Relaxed surfaces of Ba3LaO4 (C2/m)

Miller indices refer to the conventional cell with roughly a = 12.9 Å, b = 3.8 Å, c = 6.7 Å, beta = 100.7°. A slab's termination, or an adsorbate's site, needn't be the most stable one. Unless it was free, the lattice is the bulk crystal's, which may come from another functional.

A (100) slab with H added as an adsorbate (12 Ba, 1 H, 4 La and 16 O atoms), relaxed in RPBE with the first 22 atoms held:
33
Lattice="-7.7344 0 0 -3.8672 -6.7909 0 0 0 28.5235" pbc="T T F"
Ba -7.734 -2.657 6.805
Ba -3.867 -2.657 6.805
O -5.801 -1.702 8.234
O -1.934 -1.702 8.234
O -7.734 -4.202 8.753
O -3.867 -4.202 8.753
Ba -7.734 -6.689 9.517
Ba -3.867 -6.689 9.517
La -5.801 -3.385 9.979
La -1.934 -3.385 9.979
O -9.668 -5.58 11.22
O -5.801 -5.58 11.22
O -7.734 -2.31 11.345
O -3.867 -2.31 11.345
Ba -5.801 -1.045 12.947
Ba -1.934 -1.045 12.947
Ba -7.734 -4.553 13.076
Ba -3.867 -4.553 13.076
O -5.801 -3.287 14.678
O -1.934 -3.287 14.678
O -7.734 -0.018 14.804
O -3.867 -0.018 14.804
La -7.734 -2.199 16.06
La -3.867 -2.222 16.072
Ba -9.672 -5.675 16.471
Ba -5.796 -5.675 16.471
O -5.804 -1.379 17.299
O -1.93 -1.379 17.299
O -3.867 -3.995 17.698
O -7.734 -3.922 17.782
Ba -5.841 -2.948 19.248
Ba -1.894 -2.948 19.248
H -7.734 -2.437 20.893

A (100) slab with H added as an adsorbate (12 Ba, 1 H, 4 La and 16 O atoms), relaxed in RPBE with the first 22 atoms held:
33
Lattice="-7.7344 0 0 -3.8672 -6.7909 0 0 0 28.5235" pbc="T T F"
Ba -7.734 -2.657 6.805
Ba -3.867 -2.657 6.805
O -5.801 -1.702 8.234
O -1.934 -1.702 8.234
O -7.734 -4.202 8.753
O -3.867 -4.202 8.753
Ba -7.734 -6.689 9.517
Ba -3.867 -6.689 9.517
La -5.801 -3.385 9.979
La -1.934 -3.385 9.979
O -9.668 -5.58 11.22
O -5.801 -5.58 11.22
O -7.734 -2.31 11.345
O -3.867 -2.31 11.345
Ba -5.801 -1.045 12.947
Ba -1.934 -1.045 12.947
Ba -7.734 -4.553 13.076
Ba -3.867 -4.553 13.076
O -5.801 -3.287 14.678
O -1.934 -3.287 14.678
O -7.734 -0.018 14.804
O -3.867 -0.018 14.804
La -7.699 -2.2 16.067
La -3.903 -2.2 16.067
Ba -5.801 -5.722 16.459
Ba -9.668 -5.608 16.79
O -1.934 -1.328 17.092
O -5.801 -1.439 17.333
O -7.885 -3.802 17.844
O -3.716 -3.802 17.844
H -5.801 -6.107 19.241
Ba -5.801 -3.424 19.243
Ba -1.934 -2.322 19.248

A (100) slab with H added as an adsorbate (12 Ba, 1 H, 4 La and 16 O atoms), relaxed in RPBE with the first 22 atoms held:
33
Lattice="-7.7344 0 0 -3.8672 -6.7909 0 0 0 28.5235" pbc="T T F"
Ba -7.734 -2.657 6.805
Ba -3.867 -2.657 6.805
O -5.801 -1.702 8.234
O -1.934 -1.702 8.234
O -7.734 -4.202 8.753
O -3.867 -4.202 8.753
Ba -7.734 -6.689 9.517
Ba -3.867 -6.689 9.517
La -5.801 -3.385 9.979
La -1.934 -3.385 9.979
O -9.668 -5.58 11.22
O -5.801 -5.58 11.22
O -7.734 -2.31 11.345
O -3.867 -2.31 11.345
Ba -5.801 -1.045 12.947
Ba -1.934 -1.045 12.947
Ba -7.734 -4.553 13.076
Ba -3.867 -4.553 13.076
O -5.801 -3.287 14.678
O -1.934 -3.287 14.678
O -7.734 -0.018 14.804
O -3.867 -0.018 14.804
La -7.737 -2.196 16.037
La -3.865 -2.196 16.037
Ba -9.668 -5.673 16.375
Ba -5.801 -5.672 16.533
O -1.934 -1.442 17.246
O -5.801 -1.312 17.294
O -7.614 -3.895 17.826
O -3.988 -3.895 17.826
Ba -1.934 -3.05 19.193
Ba -5.801 -2.828 19.2
H -1.934 -1.29 20.935

A (100) slab with OH added as an adsorbate (12 Ba, 1 H, 4 La and 17 O atoms), relaxed in RPBE with the first 22 atoms held:
34
Lattice="-7.7344 0 0 -3.8672 -6.7909 0 0 0 28.5235" pbc="T T F"
Ba -7.734 -2.657 6.805
Ba -3.867 -2.657 6.805
O -5.801 -1.702 8.234
O -1.934 -1.702 8.234
O -7.734 -4.202 8.753
O -3.867 -4.202 8.753
Ba -7.734 -6.689 9.517
Ba -3.867 -6.689 9.517
La -5.801 -3.385 9.979
La -1.934 -3.385 9.979
O -9.668 -5.58 11.22
O -5.801 -5.58 11.22
O -7.734 -2.31 11.345
O -3.867 -2.31 11.345
Ba -5.801 -1.045 12.947
Ba -1.934 -1.045 12.947
Ba -7.734 -4.553 13.076
Ba -3.867 -4.553 13.076
O -5.801 -3.287 14.678
O -1.934 -3.287 14.678
O -7.734 -0.018 14.804
O -3.867 -0.018 14.804
La -7.734 -2.202 16.086
La -3.867 -2.226 16.097
Ba -9.673 -5.676 16.516
Ba -5.796 -5.676 16.515
O -5.806 -1.384 17.296
O -1.928 -1.384 17.296
O -3.867 -4.014 17.671
O -7.735 -3.94 17.771
Ba -5.844 -2.956 19.294
Ba -1.89 -2.956 19.295
O -7.734 -2.41 20.919
H -7.734 -2.135 21.847

A (100) slab with OH added as an adsorbate (12 Ba, 1 H, 4 La and 17 O atoms), relaxed in RPBE with the first 22 atoms held:
34
Lattice="-7.7344 0 0 -3.8672 -6.7909 0 0 0 28.5235" pbc="T T F"
Ba -7.734 -2.657 6.805
Ba -3.867 -2.657 6.805
O -5.801 -1.702 8.234
O -1.934 -1.702 8.234
O -7.734 -4.202 8.753
O -3.867 -4.202 8.753
Ba -7.734 -6.689 9.517
Ba -3.867 -6.689 9.517
La -5.801 -3.385 9.979
La -1.934 -3.385 9.979
O -9.668 -5.58 11.22
O -5.801 -5.58 11.22
O -7.734 -2.31 11.345
O -3.867 -2.31 11.345
Ba -5.801 -1.045 12.947
Ba -1.934 -1.045 12.947
Ba -7.734 -4.553 13.076
Ba -3.867 -4.553 13.076
O -5.801 -3.287 14.678
O -1.934 -3.287 14.678
O -7.734 -0.018 14.804
O -3.867 -0.018 14.804
La -7.712 -2.205 16.212
La -3.893 -2.206 16.214
Ba -5.802 -5.666 16.315
Ba -9.669 -5.579 16.879
O -5.801 -1.419 17.367
O -1.935 -1.286 17.425
O -7.593 -4.096 17.552
O -4.011 -4.098 17.558
Ba -5.805 -3.51 19.281
Ba -1.938 -1.418 19.829
O -5.832 -5.855 20.556
H -5.92 -5.719 21.515

A (100) slab with OH added as an adsorbate (12 Ba, 1 H, 4 La and 17 O atoms), relaxed in RPBE with the first 22 atoms held:
34
Lattice="-7.7344 0 0 -3.8672 -6.7909 0 0 0 28.5235" pbc="T T F"
Ba -7.734 -2.657 6.805
Ba -3.867 -2.657 6.805
O -5.801 -1.702 8.234
O -1.934 -1.702 8.234
O -7.734 -4.202 8.753
O -3.867 -4.202 8.753
Ba -7.734 -6.689 9.517
Ba -3.867 -6.689 9.517
La -5.801 -3.385 9.979
La -1.934 -3.385 9.979
O -9.668 -5.58 11.22
O -5.801 -5.58 11.22
O -7.734 -2.31 11.345
O -3.867 -2.31 11.345
Ba -5.801 -1.045 12.947
Ba -1.934 -1.045 12.947
Ba -7.734 -4.553 13.076
Ba -3.867 -4.553 13.076
O -5.801 -3.287 14.678
O -1.934 -3.287 14.678
O -7.734 -0.018 14.804
O -3.867 -0.018 14.804
La -7.741 -2.203 16.058
La -3.861 -2.203 16.058
Ba -9.668 -5.679 16.414
Ba -5.801 -5.674 16.509
O -1.934 -1.413 17.25
O -5.801 -1.329 17.308
O -7.61 -3.926 17.786
O -3.991 -3.926 17.786
Ba -5.801 -2.889 19.203
Ba -1.934 -3.055 19.263
O -1.934 -1.842 21.28
H -1.934 -1.375 22.127

A (11-1) slab (12 Ba, 4 La and 16 O atoms), relaxed in r2SCAN:
32
Lattice="6.6615 0 0 -2.2651 7.3494 0 0 0 28.8253" pbc="T T F"
Ba 0.938 4.229 7.147
O -0.353 5.499 8.848
O 0.491 2.488 8.883
Ba 4.343 7.268 9.073
La 5.229 3.557 9.655
O 4.463 1.4 10.459
O 3.445 4.982 10.679
Ba 1.061 6.298 10.828
Ba 2.083 2.589 10.986
O -0.326 4.028 11.837
O 1.134 0.128 12.003
Ba 5.547 1.58 12.789
La 4.413 5.335 12.763
O 3.34 3.142 13.504
O 2.424 6.534 13.747
Ba 2.279 0.603 14.401
Ba 1.127 4.296 14.424
O -1.284 5.714 15.078
O 0.066 1.757 15.321
Ba 4.52 3.319 16.036
La 3.39 6.913 16.063
O 2.272 4.771 16.823
O 3.732 0.87 16.989
Ba 1.323 2.31 17.84
Ba 0.08 5.95 17.997
O 4.358 7.266 18.146
O -1.057 3.499 18.367
La 4.838 1.341 19.171
Ba 3.459 4.98 19.753
O 2.914 2.411 19.942
O 1.494 6.749 19.977
Ba 2.468 0.669 21.679

A (001) slab (12 Ba, 4 La and 16 O atoms), relaxed in r2SCAN:
32
Lattice="6.6615 0 0 2.1705 7.2886 0 0 0 28.9407" pbc="T T F"
Ba 5.875 0.235 7.616
O 5.368 2.159 9.123
Ba 4.66 4.612 9.149
O 6.603 6.211 9.158
Ba 3.02 1.132 9.556
O 3 7.063 10.513
O 1.93 3.366 10.678
La 7.757 5.624 11.097
La 6.539 2.004 11.174
O 5.65 4.283 11.738
O 4.577 0.638 11.969
Ba 3.263 3.012 12.843
Ba 4.369 6.618 12.778
O 0.986 1.672 13.452
O 2.099 5.345 13.474
Ba 5.492 0.334 14.479
Ba 6.557 4.013 14.461
O 4.401 2.675 15.489
O 5.458 6.291 15.466
Ba 2.124 1.335 16.097
Ba 3.189 5.018 16.163
O 7.471 3.709 16.972
O 6.399 0.064 17.203
La 5.51 2.343 17.767
La 6.462 6.012 17.844
O 3.458 0.981 18.263
O 4.558 4.573 18.428
Ba 2.367 3.215 19.385
O 6.681 2.188 19.818
O 7.616 5.425 19.783
Ba 2.898 7.024 19.792
Ba 6.174 4.112 21.325

A (31-1) slab (12 Ba, 4 La and 16 O atoms), relaxed in r2SCAN:
32
Lattice="7.6905 0 0 -3.8484 7.6506 0 0 0 24.3132" pbc="T T F"
Ba 3.872 0.111 7.976
Ba 0.075 3.861 7.968
Ba 3.864 7.605 7.994
O 5.598 2.047 8.249
La 3.909 3.848 8.199
O 2.192 5.583 8.21
O 2.231 2.142 8.25
O -2.002 5.687 8.412
O 4.027 3.959 10.55
O -3.652 7.559 10.634
O -0.131 3.98 10.651
Ba 1.935 1.936 10.827
Ba 5.822 1.912 10.816
La -1.861 5.767 10.764
Ba 1.94 5.779 10.807
O -0.128 7.539 10.878
O -1.759 5.871 13.435
Ba 0.027 3.824 13.486
Ba 3.831 3.848 13.498
Ba -3.827 7.631 13.506
La -0.025 7.643 13.549
O 2.093 1.78 13.662
O 1.765 5.851 13.679
O 5.626 1.801 13.763
O 3.964 0.073 15.901
O 7.46 0.177 16.104
La 5.743 1.912 16.115
O -0.269 3.618 16.063
O 4.054 3.713 16.064
Ba 1.887 1.899 16.345
Ba -1.91 5.649 16.337
Ba 1.94 5.806 16.319

A (101) slab (12 Ba, 4 La and 16 O atoms), relaxed in r2SCAN:
32
Lattice="3.8024 0 0 0 15.4651 0 0 0 24.356" pbc="T T F"
Ba 1.901 5.79 7.995
Ba 1.901 9.673 7.962
Ba 1.901 13.512 8.077
O 0 0.332 8.259
La 1.901 1.935 8.252
O 0 3.588 8.266
O 0 11.675 8.272
O 0 7.683 8.406
O 1.901 1.969 10.554
O 1.901 6.043 10.663
La 0 7.729 10.734
O 1.901 9.371 10.654
Ba 0 11.556 10.846
Ba 0 3.913 10.852
O 1.901 13.466 10.929
Ba 0 15.413 10.875
O 0 7.779 13.427
Ba 1.901 1.866 13.504
Ba 1.901 5.831 13.481
Ba 1.901 9.689 13.51
La 1.901 13.515 13.622
O 0 11.874 13.701
O 0 15.201 13.693
O 0 3.811 13.802
O 1.901 13.562 15.95
O 1.901 2.192 16.09
La 0 3.845 16.104
O 1.901 5.448 16.097
O 1.901 9.57 16.084
Ba 0 7.733 16.279
Ba 0 11.572 16.394
Ba 0 15.455 16.361

A (310) slab (24 Ba, 8 La and 32 O atoms), relaxed in r2SCAN:
64
Lattice="6.6847 0 0 2.3515 16.9601 0 0 0 27.0553" pbc="T T F"
Ba 1.452 0.478 7.012
Ba 2.99 4.807 8.113
Ba 3.783 12.974 8.22
O 2.066 2.426 8.397
O 3.021 10.773 8.56
O 5.014 16.391 8.959
O 3.719 7.154 9.372
La 4.478 9.308 9.362
La 3.807 1.424 9.561
Ba 6.924 14.77 9.554
O 5.682 12.397 9.832
Ba 5.876 6.02 10.031
O 4.438 3.776 10.146
Ba 7.856 10.93 10.295
Ba 7.028 2.652 10.376
O 6.494 8.545 10.577
O 5.462 0.103 10.679
O 2.602 13.372 10.753
Ba 3.504 15.908 11.073
O 1.252 4.801 11.485
Ba 2.237 7.285 11.469
O 3.597 9.86 11.514
O 2.549 1.607 11.619
La 4.567 12.316 11.892
La 3.453 3.889 12.324
O 5.442 14.582 12.453
O 4.346 6.124 12.865
Ba 4.492 0.211 13.005
Ba 5.609 8.696 12.961
O 6.561 11.234 12.988
Ba 7.847 13.625 13.21
O 5.31 2.714 13.362
O 2.55 15.996 13.693
Ba 6.698 5.085 13.845
Ba 1.017 1.539 14.05
O 1.299 7.476 14.067
Ba 2.251 10.014 14.094
O 3.515 12.586 14.19
O 2.418 4.129 14.602
La 4.408 14.821 14.732
La 3.294 6.394 15.163
O 2.96 0.143 15.437
O 4.264 8.85 15.541
Ba 5.624 11.425 15.586
O 6.608 13.909 15.57
Ba 4.357 2.802 15.983
O 5.258 5.338 16.302
O 6.732 1.647 16.376
O 8.051 10.165 16.479
Ba 7.517 16.058 16.679
Ba 6.689 7.78 16.76
O 3.422 14.934 16.909
Ba 1.984 12.69 17.024
O 2.179 6.313 17.223
La 1.702 0.326 17.494
Ba 0.936 3.941 17.501
La 3.382 9.402 17.694
O 4.141 11.556 17.683
O 2.847 2.319 18.097
O 4.839 7.937 18.495
O 5.795 16.284 18.659
Ba 4.078 5.736 18.835
Ba 4.871 13.903 18.942
Ba 4.057 1.272 20.043

A (201) slab (9 Ba, 3 La and 12 O atoms), relaxed in r2SCAN with the first 10 atoms held:
24
Lattice="3.8024 0 0 -1.9012 10.0581 0 0 0 27.7414" pbc="T T F"
Ba 0 3.732 11.5
O 1.901 5.85 12.071
La 0 7.446 12.536
O 1.901 9.042 13.001
Ba 1.901 1.102 13.571
O 0 2.868 14.288
Ba 1.901 4.834 14.621
O 0 6.8 14.954
Ba 1.901 8.566 15.671
O 1.901 0.626 16.241
O 0 1.469 8.195
La 1.901 2.691 8.439
O 0 4.428 9.044
Ba 1.901 6.365 9.309
O 0 8.007 10.222
Ba 1.901 9.99 10.222
O 1.901 1.952 10.716
La 0 2.232 16.707
O 1.901 3.781 17.319
Ba 0 6.006 17.843
O 1.901 7.863 18.151
Ba 0 9.536 18.912
O 0 1.535 19.021
Ba 1.901 2.971 19.966
